Relaxed structures: R-3m BaGeF6(01-12) on Pna21 BeSiN2(010)

2 cells of BaGeF6(01-12) on 3 of BeSiN2(010), with [01-1-1] along [100]; the film is strained by +3.3% and −3.6% in the plane and −0.1% along its normal. The learned potential PET-MAD placed the film on the substrate, for up to three pairs of terminations. DFT then relaxed up to 6 Å on each side of the interface, with the rest of the substrate held and the rest of the film rigid, and the same atoms of each slab alone.

The interface (12 Ba, 36 Be, 72 F, 12 Ge, 72 N and 36 Si atoms), relaxed in r2SCAN+rVV10:
240
Lattice="0 4.9695 0 -14.0166 0 0 0 0 50.4" pbc="T T F"
N -11.029 2.101 7.31
N -6.357 2.101 7.31
N -1.684 2.101 7.31
N -13.398 0.455 7.375
N -8.725 0.455 7.375
N -4.053 0.455 7.375
Be -9.466 1.942 7.519
Be -4.794 1.942 7.519
Be -0.122 1.942 7.519
Si -11.762 0.672 7.564
Si -7.089 0.672 7.564
Si -2.417 0.672 7.564
Be -11.666 2.931 8.664
Be -6.993 2.931 8.664
Be -2.321 2.931 8.664
Si -14.007 4.538 8.717
Si -9.334 4.538 8.717
Si -4.662 4.538 8.717
N -11.081 4.565 8.706
N -6.409 4.565 8.706
N -1.736 4.565 8.706
N -13.445 2.904 8.755
N -8.773 2.904 8.755
N -4.101 2.904 8.755
N -13.457 0.411 10.165
Be -11.682 0.413 10.224
N -8.784 0.411 10.165
Be -7.01 0.413 10.224
N -4.112 0.411 10.165
Be -2.338 0.413 10.224
Si -14.013 2.058 10.19
N -11.086 2.089 10.203
Si -9.341 2.058 10.19
N -6.414 2.089 10.203
Si -4.669 2.058 10.19
N -1.741 2.089 10.203
N -13.423 2.878 11.596
Si -11.678 2.907 11.611
N -8.751 2.878 11.596
Si -7.006 2.907 11.611
N -4.079 2.878 11.596
Si -2.333 2.907 11.611
N -11.116 4.547 11.629
N -6.444 4.547 11.629
N -1.772 4.547 11.629
Be -14.015 4.559 11.612
Be -9.343 4.559 11.612
Be -4.671 4.559 11.612
Si -11.678 0.422 13.045
Si -7.006 0.422 13.045
Si -2.333 0.422 13.045
Be -14.015 2.075 13.044
N -11.116 2.062 13.027
Be -9.343 2.075 13.044
N -6.444 2.062 13.027
Be -4.671 2.075 13.044
N -1.772 2.062 13.027
N -13.426 0.394 13.062
N -8.754 0.394 13.062
N -4.082 0.394 13.062
N -13.452 2.907 14.498
Be -11.679 2.895 14.481
N -8.78 2.907 14.498
Be -7.007 2.895 14.481
N -4.108 2.907 14.498
Be -2.335 2.895 14.481
Si -14.014 4.548 14.48
Si -9.342 4.548 14.48
Si -4.669 4.548 14.48
N -11.09 4.576 14.463
N -6.418 4.576 14.463
N -1.746 4.576 14.463
N -13.452 0.422 15.897
Be -11.679 0.41 15.913
N -8.78 0.422 15.897
Be -7.007 0.41 15.913
N -4.108 0.422 15.897
Be -2.335 0.41 15.913
Si -14.014 2.063 15.914
N -11.09 2.091 15.931
Si -9.342 2.063 15.914
N -6.418 2.091 15.931
Si -4.669 2.063 15.914
N -1.746 2.091 15.931
N -13.426 2.878 17.332
Si -11.678 2.907 17.35
N -8.754 2.878 17.332
Si -7.006 2.907 17.35
N -4.082 2.878 17.332
Si -2.333 2.907 17.35
N -11.116 4.547 17.367
N -6.444 4.547 17.367
N -1.772 4.547 17.367
Be -14.015 4.559 17.351
Be -9.343 4.559 17.351
Be -4.671 4.559 17.351
N -13.425 0.391 18.795
Si -11.677 0.42 18.783
N -8.75 0.398 18.805
Si -7.006 0.42 18.785
N -4.081 0.396 18.8
Si -2.328 0.419 18.787
N -11.117 2.061 18.766
Be -9.351 2.075 18.78
N -6.439 2.059 18.762
Be -4.661 2.072 18.781
N -1.771 2.06 18.769
Be 0 2.069 18.793
Be -7.016 2.9 20.148
Be -11.687 2.893 20.212
N -8.781 2.905 20.23
N -4.106 2.898 20.224
Be -2.323 2.89 20.222
Si -9.352 4.55 20.215
Si -4.656 4.544 20.21
Si -0.002 4.539 20.201
N -11.089 4.569 20.185
N -6.415 4.574 20.211
N -1.748 4.566 20.193
N -13.464 2.893 20.258
N -13.446 0.414 21.627
N -8.762 0.432 21.65
N -4.107 0.423 21.646
Be -11.673 0.407 21.714
Be -2.301 0.403 21.747
Be -7.01 0.471 21.703
Si 0 2.045 21.707
N -11.089 2.065 21.671
Si -9.357 2.058 21.662
N -6.399 2.078 21.655
Si -4.638 2.067 21.669
N -1.75 2.058 21.723
Si -7.111 3.175 22.723
Be -0.133 4.397 22.791
Be -4.759 4.443 22.889
N -4.088 2.946 23.021
Si -11.687 3.047 22.956
N -8.722 2.959 23.004
Si -2.4 3.041 23
Be -9.491 4.492 22.961
N -11.077 4.56 23.033
N -13.383 2.907 23.088
N -1.679 4.521 23.07
N -6.368 4.567 23.183
F -11.095 2.225 24.441
F -2.057 2.175 24.51
F -9.052 0.421 24.862
F -4.12 0.423 25.102
F -11.486 0.185 25.824
F -1.635 0.157 25.897
Ge -10.173 1.357 25.889
Ba -6.51 3.976 25.916
Ge -2.921 1.346 26.02
F -8.92 2.647 26.041
Ba -13.562 3.534 25.963
F -4.148 2.656 26.209
F -11.232 2.481 26.855
F -1.79 2.465 26.9
F -9.605 0.666 27.442
F -13.538 1.26 27.447
F -6.537 1.278 27.421
F -3.391 0.708 27.624
F -7.74 4.326 28.54
F -5.305 4.334 28.511
F -12.237 4.411 28.554
F -0.732 4.353 28.564
Ge -13.517 0.572 29.104
Ge -6.519 0.553 29.098
Ba -10.013 3.055 29.107
Ba -3.022 3.085 29.133
F -5.294 1.748 29.641
F -7.765 1.716 29.66
F -0.751 1.738 29.681
F -12.308 1.791 29.672
F -10.042 0.562 30.524
F -3.034 0.562 30.524
F -13.497 4.84 30.762
F -6.489 4.84 30.762
F -8.782 3.641 31.605
F -1.774 3.641 31.605
F -11.244 3.66 31.615
F -4.236 3.66 31.615
Ba -13.521 2.348 32.18
Ba -6.513 2.348 32.18
Ge -10.018 4.834 32.181
Ge -3.009 4.834 32.181
F -8.791 1.039 32.747
F -1.783 1.039 32.747
F -11.252 1.06 32.758
F -4.243 1.06 32.758
F -13.546 4.829 33.6
F -6.538 4.829 33.6
F -9.993 4.136 33.839
F -2.985 4.136 33.839
F -12.287 2.938 34.682
F -5.278 2.938 34.682
F -7.74 2.957 34.692
F -0.732 2.957 34.692
Ba -10.017 1.645 35.257
Ba -3.009 1.645 35.257
Ge -13.522 4.131 35.258
Ge -6.514 4.131 35.258
F -12.295 0.336 35.824
F -5.287 0.336 35.824
F -7.747 0.357 35.835
F -0.739 0.357 35.835
F -10.042 4.126 36.677
F -3.034 4.126 36.677
F -13.497 3.434 36.916
F -6.489 3.434 36.916
F -11.219 2.194 37.785
F -4.211 2.194 37.785
F -8.756 2.264 37.754
F -1.747 2.264 37.754
Ge -10.012 3.411 38.317
Ge -3.004 3.411 38.317
Ba -13.519 0.947 38.408
Ba -6.51 0.947 38.408
F -11.275 4.545 38.915
F -4.267 4.545 38.915
F -8.82 4.642 38.879
F -1.811 4.642 38.879
F -13.584 3.42 39.904
F -6.575 3.42 39.904
F -9.964 2.722 39.99
F -2.956 2.722 39.99
F -12.254 1.534 40.84
F -5.246 1.534 40.84
F -7.72 1.447 40.898
F -0.712 1.447 40.898
Ba -10.013 0.247 41.315
Ba -3.005 0.247 41.315
Ge -13.518 2.684 41.564
Ge -6.51 2.684 41.564
F -12.187 3.815 42.016
F -5.179 3.815 42.016
F -7.896 3.723 42.072
F -0.887 3.723 42.072
F -13.451 1.863 43.093
F -6.442 1.863 43.093

The strained slab of R-3m BaGeF6(01-12) alone (12 Ba, 72 F and 12 Ge atoms), relaxed in r2SCAN+rVV10:
96
Lattice="0 4.9695 0 -14.0166 0 0 0 0 32" pbc="T T F"
F -10.037 2.082 6.662
F -3.029 2.082 6.662
F -11.327 0.142 7.739
F -4.319 0.142 7.739
F -8.619 0.202 7.7
F -1.611 0.202 7.699
Ge -9.991 1.261 8.192
Ge -2.983 1.261 8.191
Ba -13.496 3.696 8.425
Ba -6.488 3.696 8.425
F -11.247 2.426 8.903
F -4.238 2.426 8.903
F -8.774 2.487 8.863
F -1.766 2.487 8.863
F -13.533 1.22 9.726
F -6.525 1.22 9.725
F -9.947 0.529 9.854
F -2.938 0.529 9.854
F -7.693 4.286 10.837
F -0.685 4.287 10.837
F -12.245 4.352 10.808
F -5.237 4.352 10.809
Ba -9.991 3.001 11.318
Ba -2.982 3.002 11.318
Ge -13.497 0.533 11.399
Ge -6.488 0.534 11.399
F -12.284 1.745 11.93
F -5.275 1.744 11.931
F -7.741 1.687 11.957
F -0.731 1.688 11.956
F -10.015 0.514 12.802
F -3.007 0.514 12.802
F -13.47 4.792 13.04
F -6.462 4.792 13.04
F -11.218 3.612 13.894
F -8.755 3.593 13.883
F -4.209 3.612 13.894
F -1.747 3.593 13.883
Ba -13.494 2.3 14.458
Ba -6.486 2.3 14.458
Ge -9.991 4.786 14.46
Ge -2.982 4.786 14.46
F -11.225 1.012 15.037
F -8.764 0.991 15.026
F -4.216 1.012 15.037
F -1.756 0.991 15.026
F -13.519 4.781 15.879
F -6.511 4.781 15.879
F -9.966 4.089 16.117
F -2.958 4.089 16.117
F -12.26 2.89 16.96
F -7.713 2.909 16.971
F -5.251 2.89 16.96
F -0.705 2.909 16.971
Ba -9.99 1.597 17.535
Ba -2.982 1.597 17.535
Ge -13.495 4.083 17.537
Ge -6.487 4.083 17.537
F -12.268 0.288 18.103
F -7.72 0.309 18.114
F -5.26 0.288 18.103
F -0.712 0.309 18.114
F -10.015 4.078 18.956
F -3.007 4.078 18.956
F -13.47 3.386 19.194
F -6.462 3.386 19.194
F -8.729 2.216 20.032
F -1.72 2.216 20.032
F -11.192 2.146 20.064
F -4.184 2.146 20.064
Ge -9.985 3.364 20.596
Ge -2.977 3.364 20.596
Ba -13.492 0.899 20.687
Ba -6.484 0.899 20.687
F -11.248 4.497 21.194
F -4.24 4.497 21.194
F -8.793 4.594 21.157
F -1.784 4.594 21.157
F -13.557 3.372 22.183
F -6.548 3.372 22.183
F -9.938 2.674 22.268
F -2.929 2.674 22.268
F -12.227 1.486 23.119
F -5.219 1.486 23.119
F -7.693 1.399 23.177
F -0.685 1.399 23.177
Ba -9.986 0.2 23.593
Ba -2.978 0.2 23.593
Ge -13.491 2.636 23.843
Ge -6.483 2.636 23.843
F -12.16 3.767 24.294
F -5.152 3.767 24.294
F -7.869 3.675 24.351
F -0.86 3.675 24.351
F -13.424 1.815 25.371
F -6.416 1.815 25.371

The interface (12 Ba, 36 Be, 72 F, 12 Ge, 72 N and 36 Si atoms), relaxed in r2SCAN+rVV10:
240
Lattice="0 4.9695 0 -14.0166 0 0 0 0 50.4" pbc="T T F"
N -13.432 2.895 7.315
N -8.76 2.895 7.315
N -4.087 2.895 7.315
N -11.046 4.52 7.381
N -6.373 4.52 7.381
N -1.701 4.52 7.381
Si -11.831 3.055 7.543
Si -7.159 3.055 7.543
Si -2.487 3.055 7.543
Be -9.44 4.339 7.537
Be -4.768 4.339 7.537
Be -0.096 4.339 7.537
Si -11.676 0.424 8.727
Si -7.004 0.424 8.727
Si -2.332 0.424 8.727
Be -14.013 2.042 8.655
N -11.097 2.042 8.704
Be -9.341 2.042 8.655
N -6.425 2.042 8.704
Be -4.668 2.042 8.655
N -1.753 2.042 8.704
N -13.422 0.374 8.755
N -8.75 0.374 8.755
N -4.078 0.374 8.755
N -13.448 2.905 10.207
Be -11.687 2.905 10.228
N -8.776 2.905 10.207
Be -7.014 2.905 10.228
N -4.103 2.905 10.207
Be -2.342 2.905 10.228
Si -14.013 4.543 10.197
Si -9.341 4.543 10.197
Si -4.669 4.543 10.197
N -11.092 4.585 10.172
N -6.42 4.585 10.172
N -1.748 4.585 10.172
N -13.452 0.425 11.6
Be -11.679 0.41 11.613
N -8.78 0.425 11.6
Be -7.007 0.41 11.613
N -4.108 0.425 11.6
Be -2.335 0.41 11.613
Si -14.014 2.063 11.614
N -11.09 2.091 11.631
Si -9.342 2.063 11.614
N -6.418 2.091 11.631
Si -4.669 2.063 11.614
N -1.746 2.091 11.631
N -13.426 2.878 13.032
Si -11.678 2.907 13.049
N -8.754 2.878 13.032
Si -7.006 2.907 13.049
N -4.082 2.878 13.032
Si -2.333 2.907 13.049
N -11.116 4.547 13.067
N -6.444 4.547 13.067
N -1.772 4.547 13.067
Be -14.015 4.559 13.05
Be -9.343 4.559 13.05
Be -4.671 4.559 13.05
N -13.426 0.394 14.5
Si -11.678 0.422 14.483
N -8.754 0.394 14.5
Si -7.006 0.422 14.483
N -4.082 0.394 14.5
Si -2.333 0.422 14.483
Be -14.015 2.075 14.482
N -11.116 2.062 14.465
Be -9.343 2.075 14.482
N -6.444 2.062 14.465
Be -4.671 2.075 14.482
N -1.772 2.062 14.465
N -13.452 2.907 15.936
Be -11.679 2.895 15.919
N -8.78 2.907 15.936
Be -7.007 2.895 15.919
N -4.108 2.907 15.936
Be -2.335 2.895 15.919
Si -14.014 4.548 15.918
Si -9.342 4.548 15.918
Si -4.669 4.548 15.918
N -11.09 4.576 15.901
N -6.418 4.576 15.901
N -1.746 4.576 15.901
N -13.452 0.422 17.335
N -8.78 0.422 17.335
N -4.108 0.422 17.335
Be -11.679 0.41 17.351
Be -7.007 0.41 17.351
Be -2.335 0.41 17.351
Si -14.014 2.063 17.352
N -11.09 2.091 17.37
Si -9.342 2.063 17.352
N -6.418 2.091 17.37
Si -4.669 2.063 17.352
N -1.746 2.091 17.37
N -13.421 2.881 18.767
Si -11.668 2.908 18.788
N -8.755 2.882 18.777
Si -7.005 2.906 18.798
N -4.085 2.88 18.773
Si -2.339 2.905 18.787
N -11.115 4.548 18.797
N -6.443 4.547 18.801
N -1.77 4.543 18.807
Be -9.338 4.561 18.791
Be -4.673 4.56 18.787
Be -0.005 4.555 18.782
Be -0.01 2.057 20.146
N -13.426 0.393 20.237
Si -11.664 0.429 20.201
N -8.761 0.395 20.229
Si -7.012 0.429 20.202
N -4.091 0.394 20.221
Si -2.345 0.421 20.217
N -11.109 2.069 20.2
Be -9.337 2.083 20.231
N -6.45 2.071 20.22
Be -4.681 2.078 20.216
N -1.766 2.058 20.193
N -13.414 2.928 21.646
N -11.085 4.59 21.638
N -6.424 4.604 21.65
N -1.739 4.569 21.649
Be -11.656 2.913 21.735
N -4.101 2.94 21.685
Be -2.352 2.919 21.718
Si -0.002 4.531 21.657
Si -9.327 4.585 21.696
Si -4.67 4.572 21.675
N -8.786 2.948 21.751
Be -7.013 2.941 21.804
Be -11.752 0.622 22.816
Be -7.113 0.683 22.801
Si -0.153 1.907 22.75
N -8.72 0.516 23.024
N -4.05 0.46 23.009
Be -2.415 0.521 22.994
Si -9.499 2.017 23.034
Si -4.711 2.003 22.99
N -1.734 2.038 23.047
N -13.388 0.434 23.056
N -11.159 2.068 23.114
N -6.371 2.078 23.196
F -4.014 2.721 24.46
F -9.005 2.802 24.535
F -1.976 4.591 24.712
F -10.973 4.61 25.228
Ge -2.982 3.661 25.848
F -4.325 4.798 25.779
F -8.426 4.874 25.804
Ba -13.204 1.187 25.886
Ba -6.336 1.522 25.974
F -1.691 2.419 26.004
Ge -9.713 3.711 26.073
F -10.915 2.394 26.393
F -3.993 2.546 26.866
F -8.552 2.597 26.904
F -13.321 3.818 27.385
F -6.297 3.795 27.449
F -2.376 4.42 27.35
F -10.078 4.404 27.68
F -12.082 0.73 28.498
F -0.503 0.749 28.521
F -4.984 0.628 28.562
F -7.504 0.704 28.562
Ba -9.795 1.972 29.142
Ba -2.776 2.002 29.106
Ge -13.302 4.518 29.075
Ge -6.278 4.48 29.1
F -12.081 3.315 29.609
F -0.537 3.356 29.627
F -7.532 3.317 29.68
F -5.077 3.252 29.671
F -9.817 4.49 30.516
F -2.809 4.49 30.516
F -13.272 0.213 30.754
F -6.264 0.213 30.754
F -11.019 1.393 31.607
F -8.557 1.412 31.597
F -4.011 1.393 31.607
F -1.549 1.412 31.597
Ge -9.793 0.219 32.173
Ge -2.784 0.219 32.173
Ba -13.296 2.705 32.172
Ba -6.288 2.705 32.172
F -8.566 4.014 32.739
F -1.558 4.014 32.739
F -11.027 3.993 32.751
F -4.018 3.993 32.751
F -13.321 0.224 33.593
F -6.313 0.224 33.593
F -9.768 0.916 33.831
F -2.76 0.916 33.831
F -12.062 2.115 34.674
F -7.515 2.096 34.684
F -5.053 2.115 34.674
F -0.507 2.096 34.684
Ba -9.792 3.408 35.249
Ba -2.784 3.408 35.249
Ge -13.297 0.922 35.25
Ge -6.289 0.922 35.25
F -12.07 4.717 35.816
F -7.522 4.696 35.828
F -5.062 4.717 35.816
F -0.514 4.696 35.828
F -9.817 0.927 36.67
F -2.809 0.927 36.67
F -13.272 1.619 36.908
F -6.264 1.619 36.908
F -8.531 2.789 37.746
F -1.522 2.789 37.746
F -10.994 2.859 37.777
F -3.986 2.859 37.777
Ge -9.787 1.641 38.309
Ge -2.779 1.641 38.309
Ba -13.294 4.106 38.401
Ba -6.285 4.106 38.401
F -8.595 0.411 38.871
F -1.586 0.411 38.871
F -11.05 0.508 38.907
F -4.042 0.508 38.907
F -13.359 1.633 39.896
F -6.35 1.633 39.896
F -9.74 2.331 39.982
F -2.731 2.331 39.982
F -12.029 3.519 40.832
F -5.021 3.519 40.832
F -7.495 3.606 40.891
F -0.487 3.606 40.891
Ba -9.788 4.806 41.307
Ba -2.78 4.806 41.307
Ge -13.293 2.369 41.556
Ge -6.285 2.369 41.556
F -11.962 1.238 42.008
F -4.954 1.238 42.008
F -7.671 1.33 42.065
F -0.662 1.33 42.065
F -13.226 3.19 43.085
F -6.218 3.19 43.085
